Relaxed point defects in GaAlO3 (C2/m)

Each is one defect in a periodic cell, named by the atoms that it adds and removes. Nearby atoms may have rearranged, and its site needn't be the most stable one. Unless it was free, the lattice is the bulk crystal's, which may come from another functional.

One interstitial H atom (Al20Ga20HO60, charge +1), relaxed in r2SCAN:
101
Lattice="4.5937 -7.3857 5.5458 4.5937 7.3857 5.5458 -2.816 0 11.0959" pbc="T T T"
O 1.306 0.003 3.111
Al 3.131 -2.958 3.786
Al 3.079 0.003 3.783
Al 3.131 2.963 3.786
Ga -0.038 0.004 4.417
O 2.779 -4.428 4.896
O 2.822 -1.463 4.889
O 2.822 1.469 4.889
O 2.78 4.433 4.896
O 0.423 0.004 6.188
Ga 3.215 -4.429 6.676
Ga 3.224 -1.479 6.678
Ga 3.224 1.485 6.678
Ga 3.214 4.434 6.676
O 4.265 -5.9 6.984
O 4.266 -2.956 6.985
O 4.269 0.003 6.967
O 4.267 2.962 6.986
O 4.264 5.906 6.984
Al 0.068 -1.472 7.299
Al 0.069 1.48 7.299
O 1.867 -4.436 7.974
O 1.878 -1.474 7.971
O 1.879 1.482 7.972
O 1.867 4.444 7.974
O -0.093 0.004 8.64
O 5.918 -4.433 8.658
O 5.909 -1.473 8.659
O 5.908 1.479 8.659
O 5.919 4.439 8.658
Al 1.709 -2.962 9.301
Al 7.719 -1.472 9.332
Al 1.707 0.004 9.286
Al 7.719 1.478 9.332
Al 1.709 2.97 9.301
O 3.528 -5.9 9.647
O 3.523 -2.951 9.644
O 3.523 2.96 9.644
O 3.528 5.908 9.647
O 3.512 0.004 9.679
Ga 4.572 -4.425 9.958
Ga 4.566 -1.476 9.953
Ga -1.418 0.002 9.965
Ga 4.565 1.484 9.954
Ga 4.571 4.434 9.958
O 1.35 -4.429 10.43
O 1.357 -1.466 10.407
O 7.365 0.003 10.444
O 1.358 1.475 10.41
O 1.348 4.438 10.43
O 5.004 -4.424 11.738
O 4.959 -1.458 11.746
O 4.958 1.466 11.746
O 5.004 4.431 11.738
O -0.972 0.002 11.751
Ga 1.797 -4.446 12.214
Ga 1.723 -1.541 12.167
Ga 7.835 0.003 12.212
Ga 1.726 1.548 12.171
Ga 1.796 4.455 12.213
O 2.845 -5.91 12.523
O 2.825 -2.951 12.521
O 2.825 2.96 12.521
O 2.844 5.919 12.522
O 2.751 0.002 12.687
Al 4.652 -2.953 12.849
Al 4.652 2.962 12.849
Al -1.339 -1.475 12.867
Al 4.734 0.004 12.853
Al -1.339 1.48 12.868
O 0.473 -4.429 13.54
O 0.47 -1.467 13.536
O 6.49 0.004 13.521
O 0.47 1.474 13.537
O 0.473 4.435 13.54
H 2.501 0.005 13.766
O 4.498 -4.424 14.189
O 4.501 -1.46 14.19
O 4.503 1.468 14.189
O 4.499 4.431 14.188
Al 6.312 -1.474 14.867
Al 6.313 1.482 14.867
O 2.197 0.001 15.05
O 2.127 -5.91 15.21
O 2.141 -2.953 15.207
O 2.141 2.958 15.207
O 2.127 5.915 15.209
Ga 3.175 -4.443 15.516
Ga 3.217 -1.516 15.547
Ga 3.216 1.519 15.544
Ga 3.174 4.447 15.515
O 5.951 0.004 15.977
O 3.63 -4.433 17.298
O 3.61 -1.468 17.312
O 3.609 1.473 17.31
O 3.63 4.438 17.297
Ga 6.389 0.005 17.764
Al 3.266 -2.96 18.423
Al 3.265 0.003 18.435
Al 3.266 2.965 18.421
O 5.064 0.003 19.088

One interstitial H atom (Al20Ga20HO60, charge -1), loosely relaxed in r2SCAN:
101
Lattice="4.5937 -7.3857 5.5458 4.5937 7.3857 5.5458 -2.816 0 11.0959" pbc="T T T"
Al 1.465 1.493 1.79
O 1.326 -0.001 3.146
Al 3.13 -2.962 3.778
Al 3.13 0.013 3.777
Ga -0.028 -0.004 4.417
O 2.797 -4.447 4.887
O 2.81 -1.474 4.88
O 2.798 1.497 4.887
O 2.681 4.418 4.9
O 0.436 0 6.181
Ga 3.207 -4.437 6.67
Ga 3.218 -1.474 6.66
Ga 3.208 1.488 6.671
Ga 3.203 4.434 6.661
O 4.233 -5.909 7.008
O 4.248 -2.958 6.964
O 4.249 0.008 6.964
O 4.234 2.961 7.009
O 4.241 5.912 6.984
Al 0.089 -1.474 7.313
Al 0.072 1.472 7.316
Al 6.059 2.944 7.336
O 1.889 -4.449 7.982
O 1.893 -1.474 7.966
O 1.888 1.502 7.98
O 1.866 4.44 7.986
O 5.907 -4.444 8.648
O 5.864 -1.475 8.642
O -0.058 0.055 8.588
O 5.907 1.495 8.649
O 5.919 4.437 8.691
Al 1.726 -2.963 9.304
Al 7.608 -1.475 9.328
Al 1.725 0.016 9.304
Al 1.709 2.961 9.329
O 3.555 -2.985 9.614
O 3.554 0.039 9.613
O 3.519 5.912 9.646
O 3.527 -5.912 9.664
O 3.528 2.964 9.664
Ga 4.591 -4.445 9.971
Ga 4.52 -1.473 9.969
Ga -1.382 -0.157 9.996
Ga 4.592 1.498 9.973
Ga 4.566 4.442 9.963
H -0.481 -1.476 10.242
O 1.374 -4.424 10.435
O 1.575 -1.473 10.423
O 7.274 0.019 10.446
O 1.374 1.478 10.435
O 1.372 4.438 10.448
O 4.972 -1.474 11.749
O 5.03 4.437 11.727
O 5.001 -4.435 11.755
O -1.031 0.056 11.833
O 5.003 1.487 11.756
Ga 1.793 -4.43 12.217
Ga 1.823 -1.473 12.225
Ga 7.796 0.003 12.206
Ga 1.793 1.484 12.216
Ga 1.798 4.438 12.24
O 2.84 -5.905 12.524
O 2.844 -2.963 12.549
O 2.844 0.017 12.549
O 2.841 2.958 12.524
O 2.854 5.912 12.535
Al 4.659 -2.958 12.869
Al -1.335 -1.473 12.87
Al 4.659 0.01 12.87
Al 4.665 2.966 12.863
O 0.48 -4.445 13.547
O 0.482 -1.475 13.529
O 6.46 -0.002 13.531
O 0.48 1.498 13.547
O 0.426 4.42 13.511
O 4.534 4.384 14.133
O 4.501 -4.426 14.207
O 4.495 -1.474 14.207
O 4.501 1.479 14.208
Al 6.296 -1.474 14.878
Al 6.303 1.478 14.876
Al 0.323 2.979 14.871
O 2.145 -6.001 15.215
O 2.134 -2.978 15.2
O 2.135 0.028 15.2
O 2.144 3.051 15.214
O 1.927 5.91 15.16
Ga 3.149 -4.495 15.507
Ga 3.15 -1.475 15.506
Ga 3.148 1.547 15.507
Ga 3.211 4.592 15.542
O 5.965 0.001 15.995
O 3.583 -4.435 17.29
O 3.583 -1.474 17.287
O 3.582 1.486 17.289
O 3.558 4.382 17.378
Ga 6.392 0 17.786
Al 3.242 -2.96 18.387
Al 3.243 0.012 18.388
O 5.02 0.017 19.057
Al 4.917 1.457 20.416
